Relaxed point defects in Sr2IrBe (R3m)

Each is one defect in a periodic cell, named by the atoms that it adds and removes. Nearby atoms may have rearranged, and its site needn't be the most stable one. Unless it was free, the lattice is the bulk crystal's, which may come from another functional.

One Sr vacancy (Be12Ir12Sr23, net moment 0.1 μB), relaxed in r2SCAN+rVV10:
47
Lattice="-8.0319 2.3186 -8.1821 -2.008 -8.1152 -8.1821 8.0319 4.6372 32.7284" pbc="T T T"
Sr -4.022 -4.641 -8.19
Sr -6.03 -1.162 -8.19
Sr -8.02 -4.63 -8.143
Ir -2.008 -5.789 -6.214
Ir -6.017 1.155 -6.214
Be -6.014 -3.472 -6.081
Ir -4.024 -2.323 -6.107
Sr -3.962 -4.705 -4.054
Sr -6.055 -1.079 -4.054
Sr -2.006 -3.463 0.004
Sr -4.002 -0.006 0.004
Be -4.002 -2.31 2.042
Ir -2.009 -1.16 1.983
Ir 0.006 -4.611 2.088
Be 0.007 -2.256 2.055
Be -1.95 1.134 2.055
Ir -3.99 2.311 2.088
Sr -1.96 -3.386 4.128
Sr -3.912 -0.005 4.128
Sr 0.006 -2.328 8.214
Sr -2.013 1.17 8.214
Ir 2.008 -3.482 10.263
Be -2.006 -1.158 10.264
Be 2.027 -1.163 10.276
Ir 0.008 0.004 10.255
Be 0.006 2.338 10.276
Ir -2.011 3.48 10.263
Sr 0.005 -2.331 12.327
Sr -2.016 1.17 12.327
Sr 2.028 1.171 12.333
Sr -2.006 -1.158 16.308
Sr 2.006 -1.167 16.349
Sr -0.008 2.321 16.349
Sr 4.011 2.316 16.37
Ir 4.011 -2.315 18.443
Be -0.053 -0.03 18.406
Ir 1.981 1.144 18.439
Ir 0.001 4.631 18.443
Be 3.992 -0.002 18.452
Be 1.995 3.458 18.452
Sr 1.903 -1.168 20.487
Sr -0.06 2.232 20.487
Sr 4.016 2.319 20.502
Sr 6.019 3.475 24.56
Be 6.02 1.142 26.581
Be 3.999 4.643 26.581
Sr 6.006 3.468 28.676

One Ir vacancy (Be12Ir11Sr24, net moment 0.5 μB), relaxed in r2SCAN+rVV10:
47
Lattice="-8.0319 2.3186 -8.1821 -2.008 -8.1152 -8.1821 8.0319 4.6372 32.7284" pbc="T T T"
Sr -8.004 -4.621 -8.141
Ir -1.999 -5.796 -6.117
Be -6.019 -3.475 -6.113
Ir -4.03 -2.327 -6.118
Ir -6.019 1.167 -6.117
Sr -4.005 -4.637 -4.026
Sr -6.018 -1.15 -4.026
Sr -2.004 -3.428 -0.052
Sr -3.971 -0.022 -0.052
Ir 0.009 -4.589 2.068
Be -3.985 -2.301 2.074
Be 0.003 -2.273 2.073
Ir -2 -1.155 2.074
Be -1.967 1.139 2.073
Ir -3.97 2.302 2.068
Sr -1.995 -3.429 4.203
Sr -3.967 -0.013 4.203
Sr 0.019 0.011 4.168
Sr -0.003 -2.34 8.233
Sr -2.028 1.168 8.233
Ir 2.036 -3.518 10.249
Ir -2.028 3.522 10.249
Be -2.296 -1.325 10.253
Be 2.303 -1.338 10.251
Be -0.007 2.664 10.251
Sr -0.003 -2.35 12.277
Sr -2.037 1.173 12.277
Sr 2.028 1.171 12.271
Sr -1.994 -1.151 16.348
Sr 1.984 -1.159 16.323
Sr -0.012 2.298 16.323
Sr 4.003 2.311 16.32
Ir 3.971 -2.329 18.425
Be 0.007 0.004 18.427
Be 3.999 0 18.422
Ir 2.014 1.163 18.416
Be 2 3.463 18.422
Ir -0.032 4.604 18.425
Sr 1.995 -1.152 20.513
Sr 0 2.304 20.513
Sr 3.999 2.309 20.527
Sr 4.024 -0.005 24.526
Sr 2.008 3.487 24.526
Sr 5.976 3.45 24.497
Be 5.996 1.145 26.612
Be 3.99 4.62 26.612
Sr 5.981 3.453 28.732

One Be vacancy (Be11Ir12Sr24), relaxed in r2SCAN+rVV10:
47
Lattice="-8.0319 2.3186 -8.1821 -2.008 -8.1152 -8.1821 8.0319 4.6372 32.7284" pbc="T T T"
Sr -4.037 -4.633 -8.193
Sr -6.031 -1.18 -8.193
Ir -2.194 -5.698 -6.124
Be -6.048 -3.492 -6.124
Ir -4.032 -2.328 -6.124
Ir -6.032 0.949 -6.124
Sr -4.035 -4.629 -4.057
Sr -6.026 -1.18 -4.057
Sr -5.992 -3.46 0.011
Sr -1.993 -3.473 -0.021
Sr -4.004 0.01 -0.021
Ir -0.022 -4.695 2.062
Be -0.023 -2.399 2.061
Be -3.988 -2.303 2.066
Ir -2.002 -1.156 2.061
Be -2.089 1.18 2.061
Ir -4.077 2.329 2.062
Sr 0.07 0.041 4.009
Sr -1.991 -3.469 4.149
Sr -4 0.01 4.149
Sr 1.984 1.146 8.147
Sr -4.013 -2.317 8.182
Sr -0.008 -2.327 8.175
Sr -2.019 1.157 8.175
Ir 2.048 -3.431 10.25
Be -2.007 -1.159 10.259
Be 1.986 -1.145 10.251
Ir -0.013 -0.007 10.251
Be 0.001 2.292 10.251
Ir -1.948 3.489 10.25
Sr -0.003 -2.326 12.341
Sr 1.99 1.149 12.35
Sr -2.016 1.16 12.341
Sr -1.934 -1.117 16.481
Sr 1.941 -1.111 16.49
Sr 0.008 2.236 16.49
Ir 4.024 -2.315 18.437
Be 4.102 0.019 18.437
Ir 2.208 1.275 18.431
Be 2.068 3.543 18.437
Ir 0.007 4.643 18.437
Sr 1.935 -1.112 20.37
Sr 0.005 2.232 20.37
Sr 4.048 2.337 20.49
Be 5.988 1.202 26.612
Be 4.035 4.585 26.612
Sr 6.029 3.481 28.694
